Relaxed structures from a DFT study of SiH2Cl adsorbed on Si-terminated CoSi2(111) precovered with 6.3 CH2CHCH2 per nm²

They can include metastable forms and reference structures, such as a clean host or a free molecule. Learned potentials proposed many of the starting structures, and made any amorphous part.

A slab (C21ClCo36H37Si73), relaxed in rev-vdW-DF2 with the first 54 atoms held:
168
Lattice="11.3475 0 0 -5.6737 9.8272 0 0 0 30" pbc="T T F"
Si 0 2.184 6
Si 3.783 2.184 6
Si 7.565 2.184 6
Si -1.891 5.46 6
Si 1.891 5.46 6
Si 5.674 5.46 6
Si -3.782 8.735 6
Si 0 8.735 6
Si 3.783 8.735 6
Co 1.891 1.092 6.772
Co 5.674 1.092 6.772
Co 9.456 1.092 6.772
Co 0 4.368 6.772
Co 3.783 4.368 6.772
Co 7.565 4.368 6.772
Co -1.891 7.643 6.772
Co 1.891 7.643 6.772
Co 5.674 7.643 6.772
Si 0 0 7.544
Si 3.783 0 7.544
Si 7.565 0 7.544
Si -1.891 3.276 7.544
Si 1.891 3.276 7.544
Si 5.674 3.276 7.544
Si -3.783 6.552 7.544
Si 0 6.552 7.544
Si 3.783 6.552 7.544
Si 1.891 1.092 9.088
Si 5.674 1.092 9.088
Si 9.456 1.092 9.088
Si 0 4.368 9.088
Si 3.783 4.368 9.088
Si 7.565 4.368 9.088
Si -1.891 7.643 9.088
Si 1.891 7.643 9.088
Si 5.674 7.643 9.088
Co 0 0 9.861
Co 3.783 0 9.861
Co 7.565 0 9.861
Co -1.891 3.276 9.861
Co 1.891 3.276 9.861
Co 5.674 3.276 9.861
Co -3.783 6.552 9.861
Co 0 6.552 9.861
Co 3.783 6.552 9.861
Si 0 2.184 10.633
Si 3.783 2.184 10.633
Si 7.565 2.184 10.633
Si -1.891 5.46 10.633
Si 1.891 5.46 10.633
Si 5.674 5.46 10.633
Si -3.782 8.735 10.633
Si 0 8.735 10.633
Si 3.783 8.735 10.633
Si 9.449 3.25 12.134
Si 1.884 3.251 12.132
Si 5.672 3.264 12.139
Si -0.009 6.532 12.135
Si 3.785 6.539 12.136
Si 7.555 6.537 12.142
Si -1.889 9.807 12.139
Si 1.898 9.798 12.143
Si 5.667 9.795 12.146
Co -0.022 2.152 13.006
Co 3.765 2.159 13.008
Co 7.544 2.154 13.014
Co -1.913 5.429 13.006
Co 1.866 5.435 13.007
Co 5.658 5.463 13.044
Co -3.799 8.71 13.022
Co -0.014 8.707 13.022
Co 3.783 8.694 13.058
Si 1.889 1.074 13.54
Si 9.447 1.067 13.544
Si -0.008 4.344 13.536
Si 7.553 4.348 13.537
Si 3.776 4.351 13.515
Si -1.894 7.629 13.546
Si 1.884 7.631 13.548
Si 5.665 1.071 13.55
Si 5.696 7.651 13.63
Si 2.601 5.848 15.25
Si 0.742 2.586 15.262
Si 4.521 2.591 15.3
Si 8.279 2.577 15.295
Si -1.137 5.846 15.255
Si 6.422 5.873 15.289
Si -3.053 9.129 15.328
Si 0.735 9.128 15.33
Si 4.53 9.141 15.354
Co 2.65 1.504 15.597
Co 6.412 1.498 15.611
Co 10.206 1.502 15.592
Co 0.743 4.773 15.62
Co 4.537 4.782 15.563
Co 8.324 4.776 15.586
Co -1.145 8.042 15.622
Co 2.649 8.039 15.621
Co 6.422 8.057 15.885
Si 8.314 0.413 16.627
Si -1.166 3.633 16.585
Si 2.634 3.729 16.588
Si 6.425 3.723 16.649
Si -2.95 6.906 16.595
Si 4.42 6.886 16.583
Si 4.548 0.447 16.665
Si 0.785 0.512 16.671
Si 0.727 6.94 16.66
C 6.384 7.61 17.986
H 3.981 3.092 18.343
C 5.188 6.739 18.301
H 5.472 5.69 18.419
C -3.598 7.066 18.359
H 6.226 8.593 18.413
C 8.203 0.515 18.529
H 0.423 1.985 18.485
C 2.942 3.457 18.451
C 0.98 7.156 18.549
C 4.423 0.079 18.559
C 0.487 0.885 18.563
H 6.422 2.365 18.613
C 6.733 3.42 18.557
H 7.834 3.418 18.6
H 1.335 8.2 18.571
H -2.315 9.612 18.618
H 10.807 0.538 18.749
H 2.344 2.584 18.728
H -0.68 8.978 18.663
H 7.126 0.564 18.761
H 8.592 1.502 18.824
H 1.86 6.557 18.827
H 3.558 8.417 18.829
Si -0.962 4.072 18.888
H 7.693 6.112 18.897
H -3.036 7.785 18.972
H 0.455 4.443 19.084
H -1.893 5.195 19.135
H 4.668 7.046 19.219
H -1.124 7.1 19.259
H 3.409 5.414 19.364
C 3.162 9.276 19.369
C 2.912 4.46 19.549
C -0.088 7.017 19.59
C 1.359 0.539 19.724
C 4.739 0.964 19.719
H 2.263 1.137 19.848
H 4.231 1.926 19.787
C 6.173 4.085 19.765
H 5.09 4.033 19.886
Cl -1.354 2.809 20.528
C 5.555 0.637 20.729
H 5.922 8.802 20.66
C 3.227 9.288 20.704
C -4.545 9.446 20.669
C 2.412 4.223 20.769
C 6.862 4.638 20.771
H 7.95 4.702 20.779
H 0.408 9.509 20.765
C 0.142 6.862 20.898
H 1.909 3.284 21.016
H 8.517 0.294 21.296
H 1.155 6.789 21.298
H 3.676 8.458 21.256
H -3.84 9.315 21.492
H 5.72 1.333 21.554
H 2.478 4.967 21.563
H 6.337 5.038 21.642
H -0.681 6.807 21.613

A slab (C21ClCo36H37Si73), relaxed in rev-vdW-DF2 with the first 54 atoms held:
168
Lattice="11.3475 0 0 -5.6737 9.8272 0 0 0 30" pbc="T T F"
Si 0 2.184 6
Si 3.783 2.184 6
Si 7.565 2.184 6
Si -1.891 5.46 6
Si 1.891 5.46 6
Si 5.674 5.46 6
Si -3.782 8.735 6
Si 0 8.735 6
Si 3.783 8.735 6
Co 1.891 1.092 6.772
Co 5.674 1.092 6.772
Co 9.456 1.092 6.772
Co 0 4.368 6.772
Co 3.783 4.368 6.772
Co 7.565 4.368 6.772
Co -1.891 7.643 6.772
Co 1.891 7.643 6.772
Co 5.674 7.643 6.772
Si 0 0 7.544
Si 3.783 0 7.544
Si 7.565 0 7.544
Si -1.891 3.276 7.544
Si 1.891 3.276 7.544
Si 5.674 3.276 7.544
Si -3.783 6.552 7.544
Si 0 6.552 7.544
Si 3.783 6.552 7.544
Si 1.891 1.092 9.088
Si 5.674 1.092 9.088
Si 9.456 1.092 9.088
Si 0 4.368 9.088
Si 3.783 4.368 9.088
Si 7.565 4.368 9.088
Si -1.891 7.643 9.088
Si 1.891 7.643 9.088
Si 5.674 7.643 9.088
Co 0 0 9.861
Co 3.783 0 9.861
Co 7.565 0 9.861
Co -1.891 3.276 9.861
Co 1.891 3.276 9.861
Co 5.674 3.276 9.861
Co -3.783 6.552 9.861
Co 0 6.552 9.861
Co 3.783 6.552 9.861
Si 0 2.184 10.633
Si 3.783 2.184 10.633
Si 7.565 2.184 10.633
Si -1.891 5.46 10.633
Si 1.891 5.46 10.633
Si 5.674 5.46 10.633
Si -3.782 8.735 10.633
Si 0 8.735 10.633
Si 3.783 8.735 10.633
Si 1.885 3.247 12.133
Si 5.673 3.267 12.139
Si 9.451 3.251 12.134
Si -0.009 6.53 12.135
Si 3.786 6.538 12.134
Si 7.558 6.539 12.143
Si -1.888 9.806 12.141
Si 1.897 9.798 12.142
Si 5.67 9.796 12.145
Co -0.02 2.15 13.007
Co 3.769 2.16 13.009
Co 7.545 2.155 13.013
Co -1.912 5.428 13.007
Co 1.868 5.429 13.004
Co 5.66 5.467 13.044
Co -3.796 8.714 13.028
Co -0.014 8.706 13.02
Co 3.783 8.695 13.054
Si 1.896 1.076 13.548
Si 5.668 1.072 13.549
Si 9.445 1.069 13.54
Si -0.006 4.344 13.539
Si 3.778 4.35 13.515
Si 7.552 4.349 13.537
Si 1.884 7.624 13.54
Si -1.892 7.627 13.553
Si 5.697 7.655 13.628
Si 0.745 2.581 15.251
Si 4.531 2.599 15.309
Si 8.275 2.582 15.297
Si -1.131 5.836 15.265
Si 2.603 5.833 15.253
Si 6.424 5.884 15.291
Si -3.045 9.13 15.333
Si 0.734 9.125 15.32
Si 4.517 9.147 15.342
Co 2.662 1.508 15.617
Co 6.417 1.496 15.611
Co 10.2 1.51 15.588
Co 0.748 4.761 15.63
Co 4.548 4.782 15.554
Co 8.322 4.779 15.582
Co -1.137 8.027 15.631
Co 2.647 8.034 15.601
Co 6.414 8.079 15.892
Si 4.551 0.438 16.64
Si 8.306 0.396 16.628
Si 0.751 0.517 16.646
Si -1.168 3.634 16.581
Si 2.623 3.702 16.643
Si -2.958 6.911 16.589
Si 4.427 6.895 16.56
Si 6.426 3.734 16.667
Si 0.756 6.944 16.675
C 6.344 7.643 17.999
H 1.154 2.063 18.349
C 5.105 6.824 18.311
C -3.66 7.022 18.341
H 4.054 3.259 18.437
C 4.667 0.041 18.515
C 8.307 0.566 18.543
C 0.67 1.078 18.495
C 3.178 3.932 18.481
H 3.596 4.949 18.462
H 6.25 8.627 18.451
C 6.734 3.462 18.587
H 7.835 3.486 18.627
H 5.368 5.791 18.556
C 1.118 7.058 18.562
H 1.725 7.978 18.619
H -1.772 9.074 18.58
H -0.049 9.343 18.628
H -0.376 1.296 18.741
H 8.686 1.596 18.664
H 6.442 2.402 18.654
H 7.583 6.03 18.791
H 1.835 6.252 18.793
H 7.274 0.588 18.914
Si -0.943 4.176 18.851
H -1.801 5.373 19.023
H -3.081 7.646 19.039
H 4.467 9.272 19
H 0.486 4.478 19.064
H 4.489 7.232 19.121
H -0.97 7.314 19.273
C 3.471 9.495 19.382
H -3.368 9.734 19.394
C 1.337 0.352 19.617
C 4.467 1.003 19.632
H 3.588 1.643 19.576
C 0.046 7.113 19.613
C 2.501 3.738 19.801
C 6.168 4.127 19.797
H 1.903 2.841 19.975
H 5.1 3.992 19.965
Cl -1.44 3.001 20.528
C 3.133 8.999 20.576
C 5.217 1.081 20.736
H 7.93 4.911 20.724
C 2.687 4.562 20.842
C 6.851 4.764 20.758
H 3.291 5.471 20.756
C 0.873 0.226 20.866
H 6.093 0.449 20.887
C 0.247 6.971 20.927
H 2.159 9.183 21.031
H 3.831 8.381 21.145
H -0.084 0.645 21.175
H 1.233 6.765 21.344
H 4.976 1.791 21.529
H 6.329 5.152 21.635
H -0.585 7.046 21.631
H -4.216 9.518 21.619
H 2.226 4.358 21.81

A slab (C21ClCo36H37Si73), relaxed in rev-vdW-DF2 with the first 54 atoms held:
168
Lattice="11.3475 0 0 -5.6737 9.8272 0 0 0 30" pbc="T T F"
Si 0 2.184 6
Si 3.783 2.184 6
Si 7.565 2.184 6
Si -1.891 5.46 6
Si 1.891 5.46 6
Si 5.674 5.46 6
Si -3.782 8.735 6
Si 0 8.735 6
Si 3.783 8.735 6
Co 1.891 1.092 6.772
Co 5.674 1.092 6.772
Co 9.456 1.092 6.772
Co 0 4.368 6.772
Co 3.783 4.368 6.772
Co 7.565 4.368 6.772
Co -1.891 7.643 6.772
Co 1.891 7.643 6.772
Co 5.674 7.643 6.772
Si 0 0 7.544
Si 3.783 0 7.544
Si 7.565 0 7.544
Si -1.891 3.276 7.544
Si 1.891 3.276 7.544
Si 5.674 3.276 7.544
Si -3.783 6.552 7.544
Si 0 6.552 7.544
Si 3.783 6.552 7.544
Si 1.891 1.092 9.088
Si 5.674 1.092 9.088
Si 9.456 1.092 9.088
Si 0 4.368 9.088
Si 3.783 4.368 9.088
Si 7.565 4.368 9.088
Si -1.891 7.643 9.088
Si 1.891 7.643 9.088
Si 5.674 7.643 9.088
Co 0 0 9.861
Co 3.783 0 9.861
Co 7.565 0 9.861
Co -1.891 3.276 9.861
Co 1.891 3.276 9.861
Co 5.674 3.276 9.861
Co -3.783 6.552 9.861
Co 0 6.552 9.861
Co 3.783 6.552 9.861
Si 0 2.184 10.633
Si 3.783 2.184 10.633
Si 7.565 2.184 10.633
Si -1.891 5.46 10.633
Si 1.891 5.46 10.633
Si 5.674 5.46 10.633
Si -3.782 8.735 10.633
Si 0 8.735 10.633
Si 3.783 8.735 10.633
Si 5.643 3.249 12.133
Si 3.801 6.547 12.133
Si 1.895 9.803 12.125
Si 1.852 3.25 12.159
Si -1.876 3.293 12.154
Si -3.738 6.527 12.17
Si -0.038 6.495 12.174
Si -5.669 9.826 12.165
Si -1.928 9.778 12.151
Co 1.898 5.437 12.896
Co -0.03 8.697 12.895
Co 3.719 2.132 12.995
Co 7.519 2.147 12.97
Co 5.649 5.424 13.008
Co 3.757 8.713 13.021
Co -0.035 2.236 13.121
Co -3.79 8.678 13.075
Co -1.855 5.428 13.192
Si 5.636 1.042 13.486
Si 9.434 1.077 13.522
Si 3.748 4.343 13.524
Si 7.544 4.34 13.51
Si 1.857 7.607 13.489
Si 5.648 7.615 13.548
Si 1.846 1.058 13.569
Si -1.833 7.658 13.727
Si 0.128 4.447 13.826
Si 4.426 2.536 15.226
Si 8.124 2.483 15.217
Si 0.507 8.988 15.213
Si 2.365 5.692 15.258
Si 6.249 5.777 15.309
Si 4.366 9.084 15.327
Si 0.655 2.553 15.411
Si -3.178 9.049 15.394
Si -1.278 5.828 15.495
Co 2.553 1.439 15.634
Co 6.293 1.376 15.581
Co 10.093 1.463 15.612
Co 4.359 4.71 15.643
Co 8.175 4.695 15.595
Co 2.478 7.958 15.586
Co 6.26 7.97 15.657
Co -1.307 7.984 16.081
Co 0.584 4.667 16.324
Si -1.454 3.555 16.504
Si 8.135 0.336 16.613
Si 0.612 0.374 16.637
Si 4.442 0.439 16.612
Si 6.287 3.604 16.617
Si 4.316 6.897 16.642
Si -3.298 6.84 16.715
Si 0.741 6.935 16.734
Si 2.643 3.563 16.762
H -1.589 3.418 18.111
C -0.913 8.31 18.143
H 9.387 1.288 18.432
Si 0.062 4 18.368
C 0.446 7.707 18.43
H 5.85 8.75 18.425
C -1.117 9.784 18.442
C 8.682 0.444 18.483
H 6.258 2.132 18.518
C 6.588 3.185 18.496
H 7.178 5.517 18.481
H 3.43 5.71 18.535
C 4.217 6.48 18.537
H -3.85 9.308 18.538
H 3.629 9.357 18.52
C -4.889 9.669 18.487
H 2.411 2.007 18.621
H 4.03 2.66 18.593
C 2.97 2.957 18.564
H 7.688 3.142 18.564
C -3.395 6.293 18.566
H -1.7 7.709 18.587
H 1.231 8.455 18.569
H -2.448 5.748 18.705
H 5.163 5.929 18.681
H 0.372 2.633 18.858
H 3.617 0.142 18.978
H 5.378 0.429 19.001
H 0.446 7.033 19.296
H 2.036 4.724 19.534
C 0.433 0.568 19.737
C 2.595 3.801 19.74
C 6.024 3.874 19.69
H 4.944 3.989 19.735
C 4.01 7.381 19.708
C 7.928 0.536 19.768
C -3.712 7.1 19.779
H 10.738 0.865 19.861
H 6.583 7.353 19.912
H 4.757 8.158 19.892
H 1.488 9.615 19.979
Cl -0.586 4.881 20.192
H 8.993 2.173 20.621
H 2.256 6.512 20.559
C 3.04 7.267 20.624
H 2.31 0.469 20.74
C 8.218 1.41 20.739
C 6.721 4.301 20.749
H -1.809 7.229 20.745
C 1.262 0.776 20.769
H 7.811 4.251 20.795
C -2.875 7.457 20.762
C 2.87 3.54 21.021
H 3.469 2.675 21.315
H 3.001 7.944 21.479
H 6.213 4.754 21.603
H -3.252 7.989 21.637
H 0.913 1.266 21.679
H 7.68 1.406 21.688
H 2.524 4.2 21.819

A slab (C21ClCo36H37Si73), relaxed in rev-vdW-DF2 with the first 54 atoms held:
168
Lattice="11.3475 0 0 -5.6737 9.8272 0 0 0 30" pbc="T T F"
Si 0 2.184 6
Si 3.783 2.184 6
Si 7.565 2.184 6
Si -1.891 5.46 6
Si 1.891 5.46 6
Si 5.674 5.46 6
Si -3.782 8.735 6
Si 0 8.735 6
Si 3.783 8.735 6
Co 1.891 1.092 6.772
Co 5.674 1.092 6.772
Co 9.456 1.092 6.772
Co 0 4.368 6.772
Co 3.783 4.368 6.772
Co 7.565 4.368 6.772
Co -1.891 7.643 6.772
Co 1.891 7.643 6.772
Co 5.674 7.643 6.772
Si 0 0 7.544
Si 3.783 0 7.544
Si 7.565 0 7.544
Si -1.891 3.276 7.544
Si 1.891 3.276 7.544
Si 5.674 3.276 7.544
Si -3.783 6.552 7.544
Si 0 6.552 7.544
Si 3.783 6.552 7.544
Si 1.891 1.092 9.088
Si 5.674 1.092 9.088
Si 9.456 1.092 9.088
Si 0 4.368 9.088
Si 3.783 4.368 9.088
Si 7.565 4.368 9.088
Si -1.891 7.643 9.088
Si 1.891 7.643 9.088
Si 5.674 7.643 9.088
Co 0 0 9.861
Co 3.783 0 9.861
Co 7.565 0 9.861
Co -1.891 3.276 9.861
Co 1.891 3.276 9.861
Co 5.674 3.276 9.861
Co -3.783 6.552 9.861
Co 0 6.552 9.861
Co 3.783 6.552 9.861
Si 0 2.184 10.633
Si 3.783 2.184 10.633
Si 7.565 2.184 10.633
Si -1.891 5.46 10.633
Si 1.891 5.46 10.633
Si 5.674 5.46 10.633
Si -3.782 8.735 10.633
Si 0 8.735 10.633
Si 3.783 8.735 10.633
Si 1.884 3.251 12.132
Si 5.672 3.265 12.139
Si 9.449 3.25 12.134
Si -0.009 6.532 12.135
Si 3.785 6.539 12.136
Si 7.555 6.537 12.142
Si -1.889 9.807 12.139
Si 1.897 9.798 12.143
Si 5.667 9.796 12.146
Co -0.022 2.152 13.006
Co 3.765 2.16 13.008
Co 7.544 2.154 13.014
Co -1.914 5.429 13.006
Co 1.866 5.435 13.007
Co 5.657 5.463 13.044
Co -3.799 8.711 13.022
Co -0.014 8.707 13.022
Co 3.783 8.695 13.058
Si 1.889 1.075 13.54
Si 9.447 1.068 13.544
Si -0.008 4.344 13.536
Si 7.552 4.348 13.538
Si 3.776 4.351 13.516
Si -1.894 7.629 13.546
Si 1.884 7.632 13.548
Si 5.664 1.072 13.55
Si 5.695 7.652 13.63
Si 2.6 5.849 15.25
Si 0.741 2.587 15.261
Si 4.521 2.592 15.3
Si 8.279 2.578 15.295
Si -1.138 5.847 15.255
Si 6.422 5.874 15.29
Si -3.053 9.131 15.327
Si 0.736 9.129 15.33
Si 4.53 9.142 15.353
Co 2.65 1.505 15.597
Co 6.412 1.498 15.611
Co 10.205 1.503 15.592
Co 0.742 4.774 15.62
Co 4.537 4.783 15.563
Co 8.324 4.777 15.587
Co -1.145 8.043 15.621
Co 2.649 8.039 15.621
Co 6.423 8.059 15.884
Si 8.314 0.414 16.627
Si -1.166 3.634 16.586
Si 2.633 3.729 16.587
Si 6.424 3.723 16.65
Si -2.95 6.907 16.594
Si 4.42 6.887 16.583
Si 4.548 0.448 16.666
Si 0.785 0.514 16.67
Si 0.728 6.941 16.659
C 6.386 7.615 17.984
H 3.969 3.086 18.349
C 5.191 6.744 18.3
H 5.477 5.695 18.418
C -3.596 7.071 18.36
H 6.228 8.597 18.411
C 8.201 0.513 18.529
H 0.415 1.986 18.483
C 2.934 3.463 18.451
C 0.971 7.163 18.548
C 4.412 0.084 18.56
C 0.484 0.885 18.562
H 6.414 2.364 18.613
C 6.729 3.418 18.557
H 7.83 3.413 18.602
H 1.317 8.209 18.569
H -2.33 9.633 18.616
H 10.804 0.534 18.746
H 2.327 2.599 18.736
H -0.704 8.976 18.668
H 7.124 0.563 18.759
H 8.59 1.498 18.828
H 1.853 6.571 18.833
H 3.54 8.406 18.827
Si -0.968 4.068 18.892
H 7.694 6.12 18.901
H -3.034 7.793 18.969
H 0.446 4.447 19.09
H -1.907 5.184 19.14
H -1.138 7.085 19.238
H 4.672 7.051 19.218
H 3.414 5.427 19.341
C 3.157 9.271 19.367
C 2.912 4.478 19.539
C -0.104 7.017 19.58
C 1.354 0.545 19.726
C 4.736 0.967 19.72
H 4.229 1.929 19.791
C 6.169 4.085 19.763
H 2.25 1.154 19.857
H 5.086 4.039 19.881
Cl -1.354 2.803 20.531
C 5.557 0.638 20.725
H 5.93 8.794 20.653
C 3.232 9.284 20.702
C -4.545 9.448 20.668
C 2.413 4.258 20.762
C 6.857 4.635 20.772
H 7.946 4.693 20.783
H 0.409 9.51 20.758
C 0.115 6.87 20.89
H 1.906 3.325 21.022
H 8.534 0.294 21.296
H 1.124 6.811 21.301
H 3.676 8.45 21.252
H 2.486 5.011 21.547
H -3.842 9.322 21.494
H 5.727 1.333 21.55
H 6.331 5.037 21.641
H -0.715 6.808 21.598

A slab (C21Co36H35Si72), relaxed in rev-vdW-DF2 with the first 54 atoms held:
164
Lattice="11.3475 0 0 -5.6737 9.8272 0 0 0 30" pbc="T T F"
Si 0 2.184 6
Si 3.783 2.184 6
Si 7.565 2.184 6
Si -1.891 5.46 6
Si 1.891 5.46 6
Si 5.674 5.46 6
Si -3.782 8.735 6
Si 0 8.735 6
Si 3.783 8.735 6
Co 1.891 1.092 6.772
Co 5.674 1.092 6.772
Co 9.456 1.092 6.772
Co 0 4.368 6.772
Co 3.783 4.368 6.772
Co 7.565 4.368 6.772
Co -1.891 7.643 6.772
Co 1.891 7.643 6.772
Co 5.674 7.643 6.772
Si 0 0 7.544
Si 3.783 0 7.544
Si 7.565 0 7.544
Si -1.891 3.276 7.544
Si 1.891 3.276 7.544
Si 5.674 3.276 7.544
Si -3.783 6.552 7.544
Si 0 6.552 7.544
Si 3.783 6.552 7.544
Si 1.891 1.092 9.088
Si 5.674 1.092 9.088
Si 9.456 1.092 9.088
Si 0 4.368 9.088
Si 3.783 4.368 9.088
Si 7.565 4.368 9.088
Si -1.891 7.643 9.088
Si 1.891 7.643 9.088
Si 5.674 7.643 9.088
Co 0 0 9.861
Co 3.783 0 9.861
Co 7.565 0 9.861
Co -1.891 3.276 9.861
Co 1.891 3.276 9.861
Co 5.674 3.276 9.861
Co -3.783 6.552 9.861
Co 0 6.552 9.861
Co 3.783 6.552 9.861
Si 0 2.184 10.633
Si 3.783 2.184 10.633
Si 7.565 2.184 10.633
Si -1.891 5.46 10.633
Si 1.891 5.46 10.633
Si 5.674 5.46 10.633
Si -3.782 8.735 10.633
Si 0 8.735 10.633
Si 3.783 8.735 10.633
Si 1.881 3.26 12.139
Si 5.665 3.258 12.133
Si -0.021 6.52 12.149
Si 3.78 6.533 12.143
Si 7.569 6.537 12.148
Si -1.917 9.796 12.141
Si 1.904 9.809 12.125
Si 5.676 9.794 12.147
Si 9.454 3.269 12.152
Co -0.026 8.708 12.917
Co 7.547 2.149 13.005
Co -0.015 2.161 13.021
Co 3.751 2.156 13.008
Co 1.871 5.431 13.014
Co 5.654 5.432 13.028
Co 3.761 8.71 13.031
Co -1.911 5.46 13.065
Co -3.794 8.688 13.062
Si 1.882 1.06 13.537
Si 5.658 1.059 13.479
Si 9.456 1.067 13.55
Si 7.553 4.341 13.533
Si 1.865 7.632 13.512
Si -0.009 4.363 13.564
Si 3.771 4.354 13.556
Si 5.657 7.624 13.57
Si -1.859 7.666 13.653
Si 4.509 2.584 15.248
Si 0.551 9.048 15.225
Si 8.264 2.517 15.257
Si 0.76 2.582 15.252
Si 6.355 5.807 15.309
Si -1.241 5.902 15.328
Si 2.599 5.856 15.285
Si -3.146 9.11 15.345
Si 4.455 9.106 15.334
Co 6.398 1.427 15.539
Co 2.641 1.482 15.597
Co 10.224 1.493 15.64
Co 8.272 4.702 15.619
Co 2.523 8.071 15.6
Co 0.691 4.793 15.665
Co 4.483 4.751 15.666
Co 6.346 7.99 15.675
Co -1.305 8.043 15.998
Si -1.179 3.646 16.422
Si 0.722 0.417 16.642
Si 8.238 0.389 16.633
Si 4.513 0.49 16.586
Si 6.374 3.615 16.615
Si 2.605 3.672 16.624
Si 0.738 6.95 16.62
Si -3.199 6.828 16.718
Si 4.432 6.954 16.667
C -1.063 8.317 18.06
H 1.38 2.638 18.342
C 0.022 7.295 18.368
C -0.864 9.792 18.377
C 0.899 0.009 18.516
C 8.723 0.57 18.51
H 6.216 2.104 18.46
C 6.493 3.17 18.488
C 2.253 3.306 18.477
H 7.022 5.669 18.486
C -3.331 6.146 18.544
C 3.852 6.963 18.516
H -2.005 8.016 18.518
H 3.96 9.771 18.523
H 9.072 1.612 18.597
H -2.608 5.312 18.568
H 3.323 5.992 18.566
H 3.072 7.733 18.584
H 5.943 8.929 18.607
H -3.734 9.475 18.6
H 5.828 0.214 18.696
H 7.564 3.196 18.747
H -0.456 6.357 18.695
H 3.051 2.664 18.886
H 4.105 0.347 19.133
H 1.079 5.059 19.064
H 0.741 7.589 19.149
H 4.635 4.057 19.281
C 1.849 4.372 19.43
C 5.676 3.837 19.537
H -0.329 1.509 19.602
H 5.624 6.348 19.648
C 7.893 0.208 19.692
C 0.586 0.911 19.664
C 4.788 7.043 19.667
H 1.781 9.035 19.706
C -3.239 6.923 19.814
H -3.907 7.779 19.931
C 2.296 4.513 20.684
C 4.655 7.822 20.747
C 1.314 0.978 20.784
C 7.719 0.98 20.77
H 8.161 1.976 20.835
C 6.112 4.15 20.762
H -1.772 5.726 20.789
C -2.443 6.589 20.839
H 2.235 0.399 20.905
H 3.838 8.534 20.869
H 3.051 3.844 21.103
H 7.146 3.979 21.068
H 1.927 5.312 21.329
H 5.456 4.626 21.493
H 7.132 0.643 21.626
H 1.024 1.624 21.613
H 5.39 7.778 21.554
H -2.432 7.171 21.762
